Relaxed structures from a DFT study of vanadium (V, which isn't a vacancy) on Al's site in AlN (P63mc)

They can include metastable forms, forms that only their symmetry keeps from distorting, and reference structures, such as a clean host or a free molecule. Many lattices were held, and may come from another functional. Learned potentials proposed many of the starting structures, and made any amorphous part.

A supercell with the defect (79 Al, 80 N and 1 V atoms, charge +2), relaxed in r2SCAN:
160
Lattice="-12.4285 0 0 6.2142 -5.3817 9.9579 -1.5536 13.4542 0" pbc="T T T"
Al -12.479 1.821 0.013
Al -9.271 1.821 0.014
Al -6.201 1.804 0.002
Al -3.12 1.804 0.002
Al -10.874 4.488 0.004
Al -7.764 4.49 0.003
Al -4.661 4.489 0.006
Al -1.558 4.488 0.002
Al -12.428 7.159 0.001
Al -9.319 7.171 0.001
Al -6.215 7.175 0.006
Al -3.109 7.17 0.003
Al -10.877 9.81 0.013
Al -1.551 9.809 0.014
Al -7.764 9.862 0.004
Al -4.665 9.862 0.005
Al -9.274 12.588 0.013
Al -3.155 12.588 0.013
N -10.875 -0.897 1.801
N -7.768 -0.894 1.892
N -4.66 -0.896 1.895
N -1.553 -0.895 1.892
N -9.32 1.791 1.893
N -6.215 1.793 1.899
N -3.106 1.793 1.898
N -0.001 1.791 1.892
N -10.875 4.482 1.9
N -7.768 4.483 1.902
N -4.66 4.484 1.904
N -1.553 4.483 1.899
N -9.323 7.176 1.901
N -6.214 7.176 1.91
N -3.105 7.176 1.902
N 0 7.176 1.898
N -10.877 9.866 1.894
N -7.769 9.868 1.903
N -4.659 9.868 1.903
N -1.551 9.866 1.894
Al -7.759 0.903 2.501
Al -4.66 0.899 2.492
Al -1.563 0.903 2.501
Al -10.875 0.954 2.498
Al -9.32 3.599 2.495
Al -6.212 3.589 2.492
Al -3.107 3.589 2.492
Al -0.003 3.599 2.495
Al -10.875 6.277 2.491
Al -7.769 6.277 2.49
Al -4.659 6.276 2.491
Al -1.553 6.276 2.492
Al -9.313 8.961 2.494
Al -6.214 8.97 2.491
Al -3.115 8.961 2.495
Al 0 8.958 2.5
Al -10.827 11.633 2.497
Al -1.602 11.633 2.498
Al -7.757 11.658 2.494
Al -4.671 11.658 2.494
N -9.33 -1.787 4.37
N -6.217 -1.791 4.39
N -3.103 -1.791 4.39
N 0.009 -1.787 4.371
N -7.769 0.897 4.389
N -4.66 0.897 4.389
N -1.552 0.897 4.389
N 1.553 0.887 4.371
N -9.323 3.583 4.391
N -6.215 3.587 4.395
N -3.106 3.586 4.392
N 0.001 3.583 4.388
N -7.772 6.277 4.399
N -4.657 6.279 4.399
N -1.552 6.278 4.392
N 1.553 6.278 4.392
N -9.325 8.973 4.393
N -6.214 8.975 4.398
N -3.103 8.974 4.393
N 0 8.971 4.389
Al -6.214 7.175 4.95
Al -7.767 -0.892 4.982
Al -4.66 -0.893 4.98
Al -1.554 -0.891 4.983
Al 1.553 -0.895 4.99
Al -9.319 1.792 4.983
Al -6.212 1.792 4.98
Al -3.108 1.794 4.982
Al -0.003 1.794 4.984
Al -7.769 4.478 4.973
Al -4.658 4.478 4.972
Al -1.552 4.482 4.979
Al 1.551 4.483 4.98
Al -9.329 7.177 4.973
Al -3.1 7.176 4.973
Al 0 7.173 4.98
Al -7.772 9.872 4.974
Al -4.656 9.872 4.974
Al -1.549 9.867 4.981
Al 1.549 9.867 4.98
N -6.214 -3.589 6.886
N -3.107 -3.589 6.887
N 0.001 -3.582 6.876
N 3.106 -3.583 6.875
N -7.771 -0.9 6.877
N -4.66 -0.899 6.879
N -1.551 -0.899 6.878
N 1.554 -0.896 6.878
N -6.215 1.791 6.879
N -3.106 1.793 6.881
N 0.003 1.791 6.878
N 3.105 1.792 6.878
N -7.768 4.485 6.888
N -4.661 4.485 6.887
N -1.552 4.483 6.88
N 1.553 4.484 6.88
N -9.321 7.177 6.887
N -6.214 7.176 6.875
N -3.108 7.177 6.887
N 0 7.177 6.881
Al -7.771 6.277 7.393
Al -4.658 6.277 7.393
Al -6.214 8.973 7.394
Al -6.214 -1.786 7.463
Al -3.106 -1.786 7.464
Al 0.002 -1.79 7.474
Al 3.105 -1.791 7.473
Al -7.77 0.895 7.467
Al -4.659 0.896 7.467
Al -1.551 0.897 7.469
Al 1.552 0.898 7.475
Al -6.214 3.577 7.46
Al -3.1 3.583 7.463
Al 0 3.584 7.469
Al 3.1 3.583 7.464
Al -1.548 6.273 7.462
Al 1.548 6.273 7.462
Al -3.098 8.976 7.46
Al 0 8.972 7.465
Al 3.098 8.976 7.46
N -4.661 -4.537 9.381
N -1.55 -4.482 9.363
N 1.554 -4.487 9.366
N 4.657 -4.482 9.363
N -6.209 -1.8 9.366
N -3.111 -1.8 9.367
N 0 -1.791 9.371
N 3.107 -1.792 9.37
N -4.659 0.896 9.368
N -1.554 0.899 9.37
N 1.553 0.901 9.373
N 4.66 0.897 9.367
N -6.214 3.585 9.365
N -3.11 3.596 9.368
N 0 3.589 9.371
N 3.11 3.596 9.368
N -7.724 6.306 9.381
N -4.705 6.306 9.381
N -1.561 6.276 9.366
N 1.561 6.276 9.366
V -6.215 7.176 9.93
Al 0 7.177 9.956
